Relaxed surfaces of Sc2NiSi3 (P21/m)

Miller indices refer to the conventional cell with roughly a = 6.7 Å, b = 4.0 Å, c = 7.3 Å, beta = 90.5°. A slab's termination, or an adsorbate's site, needn't be the most stable one. Unless it was free, the lattice is the bulk crystal's, which may come from another functional.

A (001) slab (2 Ni, 4 Sc and 6 Si atoms), relaxed in RPBE:
12
Lattice="3.9645 0 0 0 6.4366 0 0 0 20.9845" pbc="T T F"
Si 2.973 2.113 7.514
Si 2.973 4.586 7.71
Sc 0.991 0.085 8.068
Sc 0.991 3.28 9.084
Si 2.973 1.292 9.803
Ni 2.973 5.393 9.982
Ni 0.991 1.043 11.002
Si 0.991 5.145 11.182
Sc 2.973 3.157 11.9
Sc 2.973 6.351 12.917
Si 0.991 1.851 13.274
Si 0.991 4.324 13.47

A (001) slab with H added as an adsorbate (1 H, 4 Ni, 8 Sc and 12 Si atoms), relaxed in RPBE with the first 12 atoms held:
25
Lattice="3.9645 6.4366 0 -3.9645 6.4366 0 0 0 20.9845" pbc="T T F"
Si -0.991 2.113 6.264
Si -0.991 8.549 6.264
Si -0.991 4.586 6.46
Si -0.991 11.022 6.46
Sc -2.973 6.522 6.818
Sc 0.991 6.522 6.818
Sc 0.991 3.28 7.834
Sc 0.991 9.717 7.834
Si -0.991 7.728 8.553
Si 2.973 7.728 8.553
Ni -0.991 5.393 8.732
Ni 2.973 5.393 8.732
Ni 0.991 7.45 9.756
Ni -2.973 7.475 9.772
Si -2.973 5.14 9.944
Si 0.991 5.103 9.948
Sc -1.02 3.166 10.627
Sc -0.961 9.603 10.626
Sc -0.975 6.34 11.666
Sc 2.959 6.341 11.666
Si 0.992 1.927 11.941
Si 0.992 8.271 12.033
Si 0.992 10.735 12.238
Si 0.992 4.358 12.251
H -2.97 7.402 13.156

A (001) slab with H added as an adsorbate (1 H, 4 Ni, 8 Sc and 12 Si atoms), relaxed in RPBE with the first 12 atoms held:
25
Lattice="3.9645 6.4366 0 -3.9645 6.4366 0 0 0 20.9845" pbc="T T F"
Si -0.991 2.113 6.264
Si -0.991 8.549 6.264
Si -0.991 4.586 6.46
Si -0.991 11.022 6.46
Sc -2.973 6.522 6.818
Sc 0.991 6.522 6.818
Sc 0.991 3.28 7.834
Sc 0.991 9.717 7.834
Si -0.991 7.728 8.553
Si 2.973 7.728 8.553
Ni -0.991 5.393 8.732
Ni 2.973 5.393 8.732
Ni -2.973 7.479 9.778
Ni 0.998 7.467 9.752
Si -2.969 5.132 9.935
Si 0.985 5.129 9.939
Sc -1.025 9.613 10.604
Sc -0.978 3.142 10.658
Sc -0.992 6.298 11.702
Sc 2.977 6.341 11.663
Si 0.918 8.273 12
Si 1.079 1.81 12.067
Si 1.012 4.359 12.241
Si 0.966 10.732 12.223
H -0.528 1.813 12.404
